Relaxed structures: Pm-3m SrZrO3(100) on P63/mmc CuScO2(11-20)

4 cells of SrZrO3(100) on 1 of CuScO2(11-20), with [011] along [1-100]; the film is strained by −2.8% and −5.0% in the plane and +2.2% along its normal. The learned potential PET-MAD placed the film on the substrate, for up to three pairs of terminations. DFT then relaxed up to 6 Å on each side of the interface, with the rest of the substrate held and the rest of the film rigid, and the same atoms of each slab alone.

The interface (24 Cu, 108 O, 24 Sc, 20 Sr and 20 Zr atoms), relaxed in r2SCAN+rVV10:
196
Lattice="5.5636 0 0 0 11.3781 0 0 0 51.84" pbc="T T F"
O 1.075 1.029 6.657
O 1.072 4.646 6.666
O 4.488 6.72 6.66
O 4.487 10.335 6.666
Cu 1.067 2.837 6.797
Sc 2.779 5.684 6.776
Cu 4.499 8.527 6.8
Sc 2.78 11.372 6.776
Sc 5.561 5.685 8.09
Sc 5.562 11.375 8.088
O 3.709 1.027 8.205
O 3.707 4.657 8.21
O 1.852 6.717 8.207
O 1.853 10.347 8.21
Cu 3.661 2.841 8.259
Cu 1.897 8.531 8.26
Sc 2.781 0.001 9.846
O 0.929 1.013 9.795
Cu 0.94 2.843 9.776
O 0.928 4.675 9.797
Sc 2.781 5.688 9.846
O 4.634 6.702 9.796
Cu 4.628 8.533 9.775
O 4.635 10.365 9.796
Sc 0 0 11.39
O 3.709 1.02 11.39
Cu 3.709 2.845 11.39
O 3.709 4.669 11.39
Sc 0 5.689 11.39
O 1.855 6.709 11.39
Cu 1.855 8.534 11.39
O 1.855 10.358 11.39
Sc 2.782 0 12.996
O 0.927 1.02 12.996
Cu 0.927 2.845 12.996
O 0.927 4.669 12.996
Sc 2.782 5.689 12.996
O 4.636 6.709 12.996
Cu 4.636 8.534 12.996
O 4.636 10.358 12.996
Sc 0 0 14.602
O 3.709 1.02 14.602
Cu 3.709 2.845 14.602
O 3.709 4.669 14.602
Sc 0 5.689 14.602
O 1.855 6.709 14.602
Cu 1.855 8.534 14.602
O 1.855 10.358 14.602
Sc 2.782 0 16.208
O 0.927 1.02 16.208
Cu 0.927 2.845 16.208
O 0.927 4.669 16.208
Sc 2.782 5.689 16.208
O 4.636 6.709 16.208
Cu 4.636 8.534 16.208
O 4.636 10.358 16.208
Sc 0 0 17.814
O 3.709 1.02 17.814
Cu 3.709 2.845 17.814
O 3.709 4.669 17.814
Sc 0 5.689 17.814
O 1.855 6.709 17.814
Cu 1.855 8.534 17.814
O 1.855 10.358 17.814
Sc 2.783 0 19.412
O 0.929 1.023 19.413
Cu 0.927 2.844 19.411
O 0.928 4.665 19.41
Sc 2.782 5.689 19.407
O 4.636 6.713 19.41
Cu 4.639 8.534 19.411
O 4.636 10.356 19.413
Sc 0.002 0.001 21.019
O 3.714 1.024 21.004
Cu 3.715 2.844 21.028
O 3.714 4.665 20.997
Sc 0 5.689 21.013
O 1.85 6.715 20.996
Cu 1.849 8.536 21.028
O 1.853 10.356 21.005
Sc 2.784 0.002 22.617
O 0.912 1.026 22.62
Cu 0.901 2.844 22.568
O 0.911 4.662 22.614
Sc 2.782 5.692 22.601
O 4.655 6.718 22.614
Cu 4.666 8.536 22.568
O 4.655 10.354 22.62
Cu 3.684 2.846 23.975
Cu 1.882 8.532 23.976
O 3.714 4.675 24.14
O 1.85 6.704 24.144
Sc 0.003 -0.001 24.246
O 3.721 1.022 24.158
Sc 0 5.688 24.237
O 1.849 10.358 24.157
O 1.072 1.179 25.725
O 1.045 4.518 25.737
O 4.516 6.855 25.739
O 4.505 10.194 25.723
Zr 2.782 5.686 26.026
Zr 2.785 11.375 26.06
Zr 5.477 2.831 26.324
Zr 0.09 8.54 26.325
O 4.065 1.463 26.749
O 4.019 4.173 26.7
O 1.532 7.181 26.711
O 1.523 9.889 26.746
Sr 5.559 5.682 28.197
O 2.76 0.019 28.316
O 0.399 2.863 28.267
O 2.803 5.694 28.303
O 5.163 8.519 28.266
Sr 0.013 11.373 28.284
Sr 2.866 2.874 28.422
Sr 2.697 8.474 28.428
O 4.565 4.61 30.326
O 1.01 6.771 30.309
Zr 2.783 0 30.37
O 1.019 1.047 30.442
O 3.85 1.792 30.412
Zr 2.786 5.686 30.372
O 1.717 9.585 30.41
O 4.547 10.331 30.43
Zr 0.048 2.847 30.456
O 1.791 3.903 30.535
O 3.781 7.471 30.544
Zr 5.519 8.529 30.455
Sr 0.002 0 32.519
O 2.783 0 32.519
O 0.002 2.844 32.519
Sr 2.783 2.844 32.519
Sr 0.002 5.689 32.519
O 2.783 5.689 32.519
O 0.002 8.533 32.519
Sr 2.783 8.533 32.519
Zr 2.783 0 34.633
O 1.393 1.422 34.633
O 4.174 1.422 34.633
Zr 0.002 2.844 34.633
O 1.393 4.266 34.633
O 4.174 4.266 34.633
Zr 2.783 5.689 34.633
O 1.393 7.111 34.633
O 4.174 7.111 34.633
Zr 0.002 8.533 34.633
O 1.393 9.956 34.633
O 4.174 9.956 34.633
Sr 0.002 0 36.748
O 2.783 0 36.748
O 0.002 2.844 36.748
Sr 2.783 2.844 36.748
Sr 0.002 5.689 36.748
O 2.783 5.689 36.748
O 0.002 8.533 36.748
Sr 2.783 8.533 36.748
Zr 2.783 0 38.863
O 1.393 1.422 38.863
O 4.174 1.422 38.863
Zr 0.002 2.844 38.863
O 1.393 4.266 38.863
O 4.174 4.266 38.863
Zr 2.783 5.689 38.863
O 1.393 7.111 38.863
O 4.174 7.111 38.863
Zr 0.002 8.533 38.863
O 1.393 9.956 38.863
O 4.174 9.956 38.863
Sr 0.003 0.002 40.924
Sr 2.784 2.846 40.924
Sr 0.003 5.691 40.924
Sr 2.784 8.535 40.924
O 0.003 2.842 40.962
O 2.785 5.686 40.962
O 0.003 8.531 40.962
O 2.785 11.375 40.962
O 1.356 1.393 43.061
O 4.149 1.431 43.06
Zr 5.559 2.842 43.117
O 4.137 4.237 43.061
O 1.367 4.276 43.06
Zr 2.778 5.687 43.117
O 1.356 7.082 43.061
O 4.149 7.12 43.06
Zr 5.559 8.531 43.117
O 4.137 9.926 43.061
O 1.367 9.965 43.06
Zr 2.778 11.376 43.117
Sr 0 0.009 44.957
Sr 2.782 2.854 44.957
Sr 0 5.698 44.957
Sr 2.782 8.543 44.957
O 5.559 2.833 45.195
O 2.778 5.677 45.195
O 5.559 8.522 45.195
O 2.778 11.366 45.195

The strained slab of Pm-3m SrZrO3(100) alone (60 O, 20 Sr and 20 Zr atoms), relaxed in r2SCAN+rVV10:
100
Lattice="5.5636 0 0 0 11.3781 0 0 0 33.6" pbc="T T F"
O 1.59 4.09 6.835
O 4.344 10.097 6.788
Zr 0.092 2.897 7.435
Zr 2.701 5.667 7.446
O 1.112 6.932 7.435
Zr 5.489 8.567 7.439
Zr 2.877 11.317 7.434
O 1.379 1.3 7.572
O 4.162 1.528 7.568
O 3.91 7.285 7.598
O 4.316 4.414 7.658
O 1.528 9.813 7.683
Sr 2.858 2.823 9.329
Sr 0.088 0.031 9.353
Sr 5.498 5.723 9.435
O 0.248 3.01 9.454
O 2.518 5.529 9.451
Sr 2.733 8.526 9.477
O 5.359 8.695 9.461
O 3.05 11.205 9.457
O 4.585 1.067 11.535
O 1.8 1.783 11.519
O 3.808 3.893 11.495
O 4.483 6.767 11.495
O 1.709 7.462 11.521
O 1.035 10.334 11.506
Zr 0.038 2.859 11.559
Zr 2.747 5.661 11.57
Zr 5.536 8.564 11.57
Zr 2.824 11.375 11.563
O 0.98 4.663 11.704
O 3.771 9.568 11.702
Sr 0.002 0.003 13.661
O 2.784 0.003 13.661
O 0.002 2.847 13.661
Sr 2.784 2.847 13.661
Sr 0.002 5.692 13.661
O 2.784 5.692 13.661
O 0.002 8.536 13.661
Sr 2.784 8.536 13.661
Zr 2.784 0.003 15.776
O 1.393 1.425 15.776
O 4.175 1.425 15.776
Zr 0.002 2.847 15.776
O 1.393 4.269 15.776
O 4.175 4.269 15.776
Zr 2.784 5.692 15.776
O 1.393 7.114 15.776
O 4.175 7.114 15.776
Zr 0.002 8.536 15.776
O 1.393 9.959 15.776
O 4.175 9.959 15.776
Sr 0.002 0.003 17.891
O 2.784 0.003 17.891
O 0.002 2.847 17.891
Sr 2.784 2.847 17.891
Sr 0.002 5.692 17.891
O 2.784 5.692 17.891
O 0.002 8.536 17.891
Sr 2.784 8.536 17.891
Zr 2.784 0.003 20.005
O 1.393 1.425 20.005
O 4.175 1.425 20.005
Zr 0.002 2.847 20.005
O 1.393 4.269 20.005
O 4.175 4.269 20.005
Zr 2.784 5.692 20.005
O 1.393 7.114 20.005
O 4.175 7.114 20.005
Zr 0.002 8.536 20.005
O 1.393 9.959 20.005
O 4.175 9.959 20.005
Sr 0.003 0.005 22.066
O 2.785 0 22.104
O 0.003 2.845 22.104
Sr 2.784 2.849 22.066
Sr 0.003 5.694 22.066
O 2.785 5.689 22.104
O 0.003 8.534 22.104
Sr 2.784 8.538 22.066
O 1.356 1.396 24.203
O 4.149 1.434 24.203
O 4.138 4.24 24.203
O 1.367 4.279 24.203
O 1.356 7.085 24.203
O 4.149 7.123 24.203
O 4.138 9.929 24.203
O 1.367 9.968 24.203
Zr 2.778 0.001 24.26
Zr 5.56 2.845 24.26
Zr 2.778 5.69 24.26
Zr 5.56 8.534 24.26
Sr 0 0.012 26.099
Sr 2.782 2.857 26.099
Sr 0 5.701 26.099
Sr 2.782 8.546 26.099
O 5.56 2.836 26.338
O 2.778 5.68 26.338
O 5.56 8.525 26.338
O 2.778 11.369 26.338

The interface (24 Cu, 108 O, 24 Sc, 20 Sr and 20 Zr atoms), relaxed in r2SCAN+rVV10:
196
Lattice="5.5636 0 0 0 11.3781 0 0 0 53.76" pbc="T T F"
O 1.075 1.029 7.427
O 1.072 4.646 7.437
O 4.488 6.72 7.431
O 4.487 10.335 7.437
Sc 2.779 5.684 7.546
Sc 2.78 11.372 7.546
Cu 1.067 2.837 7.567
Cu 4.499 8.527 7.57
Sc 5.561 5.685 8.86
Sc 5.562 11.375 8.859
O 3.709 1.027 8.976
Cu 3.661 2.841 9.029
O 3.707 4.657 8.981
O 1.852 6.717 8.977
Cu 1.897 8.531 9.03
O 1.853 10.347 8.981
Cu 0.94 2.843 10.546
Cu 4.628 8.533 10.546
Sc 2.781 0.001 10.616
O 0.929 1.013 10.565
O 0.928 4.675 10.568
Sc 2.781 5.688 10.616
O 4.634 6.702 10.566
O 4.635 10.365 10.566
Sc 0 0 12.16
O 3.709 1.02 12.16
Cu 3.709 2.845 12.16
O 3.709 4.669 12.16
Sc 0 5.689 12.16
O 1.855 6.709 12.16
Cu 1.855 8.534 12.16
O 1.855 10.358 12.16
Sc 2.782 0 13.766
O 0.927 1.02 13.766
Cu 0.927 2.845 13.766
O 0.927 4.669 13.766
Sc 2.782 5.689 13.766
O 4.636 6.709 13.766
Cu 4.636 8.534 13.766
O 4.636 10.358 13.766
Sc 0 0 15.373
O 3.709 1.02 15.373
Cu 3.709 2.845 15.373
O 3.709 4.669 15.373
Sc 0 5.689 15.373
O 1.855 6.709 15.373
Cu 1.855 8.534 15.373
O 1.855 10.358 15.373
Sc 2.782 0 16.979
O 0.927 1.02 16.979
Cu 0.927 2.845 16.979
O 0.927 4.669 16.979
Sc 2.782 5.689 16.979
O 4.636 6.709 16.979
Cu 4.636 8.534 16.979
O 4.636 10.358 16.979
Sc 0 0 18.585
O 3.709 1.02 18.585
Cu 3.709 2.845 18.585
O 3.709 4.669 18.585
Sc 0 5.689 18.585
O 1.855 6.709 18.585
Cu 1.855 8.534 18.585
O 1.855 10.358 18.585
O 0.93 1.021 20.184
Cu 0.921 2.841 20.178
O 0.92 4.662 20.182
Sc 2.777 5.683 20.196
O 4.633 6.708 20.188
Cu 4.642 8.528 20.176
O 4.643 10.349 20.178
Sc 2.787 11.374 20.19
O 3.731 1.011 21.774
Cu 3.717 2.838 21.823
O 3.709 4.666 21.778
Sc 5.553 5.68 21.763
O 1.835 6.699 21.782
Cu 1.848 8.525 21.821
O 1.856 10.353 21.767
Sc 0.011 11.366 21.753
Cu 0.936 2.809 23.346
O 0.93 1.005 23.405
O 0.925 4.612 23.366
Sc 2.767 5.689 23.437
O 4.639 6.691 23.421
Cu 4.633 8.495 23.351
O 4.642 10.3 23.36
Sc 2.8 11.372 23.42
Cu 3.607 2.793 24.788
Cu 1.957 8.476 24.78
O 3.82 0.976 24.92
O 3.738 4.616 24.882
Sc 5.553 5.58 24.895
O 1.745 6.662 24.942
O 1.813 10.298 24.853
Sc 0.016 11.287 24.876
O 0.024 5.472 26.944
O 0.018 11.211 26.941
Sr 2.797 11.226 27.013
O 2.53 2.799 27.074
Sr 2.756 5.535 27.052
O 3.055 8.525 27.063
Sr 0.004 2.697 27.172
Sr 5.554 8.47 27.158
O 1.038 7.357 29.036
O 3.818 0.938 29.051
Zr 2.766 2.731 29.088
O 4.564 3.766 29.122
Zr 0.009 5.564 29.129
O 3.815 6.601 29.124
Zr 2.819 8.419 29.078
O 1.781 10.215 29.121
O 0.994 1.672 29.201
O 1.776 4.545 29.231
O 4.606 9.457 29.245
Zr 0.012 11.256 29.152
O 2.811 2.684 31.232
O 5.557 5.614 31.215
O 2.769 8.385 31.224
O 0 11.289 31.224
Sr 0.006 2.727 31.285
Sr 2.804 5.592 31.279
Sr 0.033 8.394 31.288
Sr 2.799 11.279 31.256
O 1.403 1.305 33.343
O 4.185 1.305 33.343
Zr 2.794 2.728 33.343
O 1.403 4.15 33.343
O 4.185 4.15 33.343
Zr 0.012 5.572 33.343
O 1.403 6.994 33.343
O 4.185 6.994 33.343
Zr 2.794 8.417 33.343
O 1.403 9.839 33.343
O 4.185 9.839 33.343
Zr 0.012 11.261 33.343
Sr 0.012 2.728 35.458
O 2.794 2.728 35.458
O 0.012 5.572 35.458
Sr 2.794 5.572 35.458
Sr 0.012 8.417 35.458
O 2.794 8.417 35.458
O 0.012 11.261 35.458
Sr 2.794 11.261 35.458
O 1.403 1.305 37.573
O 4.185 1.305 37.573
Zr 2.794 2.728 37.573
O 1.403 4.15 37.573
O 4.185 4.15 37.573
Zr 0.012 5.572 37.573
O 1.403 6.994 37.573
O 4.185 6.994 37.573
Zr 2.794 8.417 37.573
O 1.403 9.839 37.573
O 4.185 9.839 37.573
Zr 0.012 11.261 37.573
Sr 0.012 2.728 39.687
O 2.794 2.728 39.687
O 0.012 5.572 39.687
Sr 2.794 5.572 39.687
Sr 0.012 8.417 39.687
O 2.794 8.417 39.687
O 0.012 11.261 39.687
Sr 2.794 11.261 39.687
O 4.26 1.337 41.691
O 1.478 4.181 41.691
O 4.26 7.026 41.691
O 1.478 9.87 41.691
Zr 2.809 2.725 41.792
Zr 0.027 5.569 41.792
Zr 2.809 8.414 41.792
Zr 0.027 11.258 41.792
O 1.512 1.222 41.864
O 4.293 4.066 41.864
O 1.512 6.911 41.864
O 4.293 9.755 41.864
O 2.803 2.723 43.907
Sr 5.563 2.751 43.914
O 0.021 5.568 43.907
Sr 2.781 5.595 43.914
O 2.803 8.412 43.907
Sr 5.563 8.44 43.914
O 0.021 11.257 43.907
Sr 2.781 11.284 43.914
O 1.403 1.311 45.626
O 4.184 4.155 45.626
O 1.403 7 45.626
O 4.184 9.844 45.626
Zr 2.793 2.735 45.961
Zr 0.011 5.58 45.961
Zr 2.793 8.424 45.961
Zr 0.011 11.268 45.961
O 4.184 1.312 46.359
O 1.402 4.157 46.359
O 4.184 7.001 46.359
O 1.402 9.845 46.359

The strained slab of Pm-3m SrZrO3(100) alone (60 O, 20 Sr and 20 Zr atoms), relaxed in r2SCAN+rVV10:
100
Lattice="5.5636 0 0 0 11.3781 0 0 0 33.6" pbc="T T F"
O 2.839 2.911 7.134
O 0.062 5.397 7.138
O 2.833 8.581 7.137
O 0.068 11.068 7.134
Sr 5.514 2.817 7.258
Sr 2.729 5.484 7.26
Sr 5.516 8.491 7.261
Sr 2.728 11.158 7.258
O 3.787 0.912 9.159
O 1.006 1.688 9.163
Zr 2.785 2.724 9.204
Zr 0.003 5.565 9.21
O 3.786 6.6 9.171
O 1.004 7.378 9.176
Zr 2.784 8.412 9.211
Zr 0.003 11.254 9.204
O 4.579 3.752 9.328
O 1.796 4.538 9.331
O 4.577 9.441 9.325
O 1.797 10.227 9.332
O 2.778 2.647 11.329
O 5.556 5.639 11.332
O 2.78 8.339 11.332
O 5.556 11.331 11.329
Sr 0.027 2.698 11.393
Sr 2.808 5.59 11.397
Sr 0.026 8.389 11.396
Sr 2.808 11.281 11.394
O 1.403 1.301 13.45
O 4.184 1.301 13.45
Zr 2.794 2.723 13.45
O 1.403 4.145 13.45
O 4.184 4.145 13.45
Zr 0.012 5.567 13.45
O 1.403 6.99 13.45
O 4.184 6.99 13.45
Zr 2.794 8.412 13.45
O 1.403 9.834 13.45
O 4.184 9.834 13.45
Zr 0.012 11.257 13.45
Sr 0.012 2.723 15.565
O 2.794 2.723 15.565
O 0.012 5.567 15.565
Sr 2.794 5.567 15.565
Sr 0.012 8.412 15.565
O 2.794 8.412 15.565
O 0.012 11.257 15.565
Sr 2.794 11.257 15.565
O 1.403 1.301 17.679
O 4.184 1.301 17.679
Zr 2.794 2.723 17.679
O 1.403 4.145 17.679
O 4.184 4.145 17.679
Zr 0.012 5.567 17.679
O 1.403 6.99 17.679
O 4.184 6.99 17.679
Zr 2.794 8.412 17.679
O 1.403 9.834 17.679
O 4.184 9.834 17.679
Zr 0.012 11.257 17.679
Sr 0.012 2.723 19.794
O 2.794 2.723 19.794
O 0.012 5.567 19.794
Sr 2.794 5.567 19.794
Sr 0.012 8.412 19.794
O 2.794 8.412 19.794
O 0.012 11.257 19.794
Sr 2.794 11.257 19.794
O 4.259 1.332 21.797
O 1.478 4.177 21.797
O 4.259 7.021 21.797
O 1.478 9.866 21.797
Zr 2.808 2.72 21.898
Zr 0.026 5.565 21.898
Zr 2.808 8.409 21.898
Zr 0.026 11.254 21.898
O 1.511 1.217 21.971
O 4.293 4.062 21.971
O 1.511 6.906 21.971
O 4.293 9.751 21.971
O 2.802 2.719 24.013
Sr 5.563 2.746 24.021
O 0.021 5.563 24.013
Sr 2.781 5.591 24.021
O 2.802 8.408 24.013
Sr 5.563 8.435 24.021
O 0.021 11.252 24.013
Sr 2.781 11.28 24.021
O 1.402 1.306 25.732
O 4.184 4.151 25.732
O 1.402 6.995 25.732
O 4.184 9.84 25.732
Zr 2.792 2.73 26.068
Zr 0.011 5.575 26.068
Zr 2.792 8.419 26.068
Zr 0.011 11.264 26.068
O 4.183 1.307 26.466
O 1.402 4.152 26.466
O 4.183 6.996 26.466
O 1.402 9.841 26.466
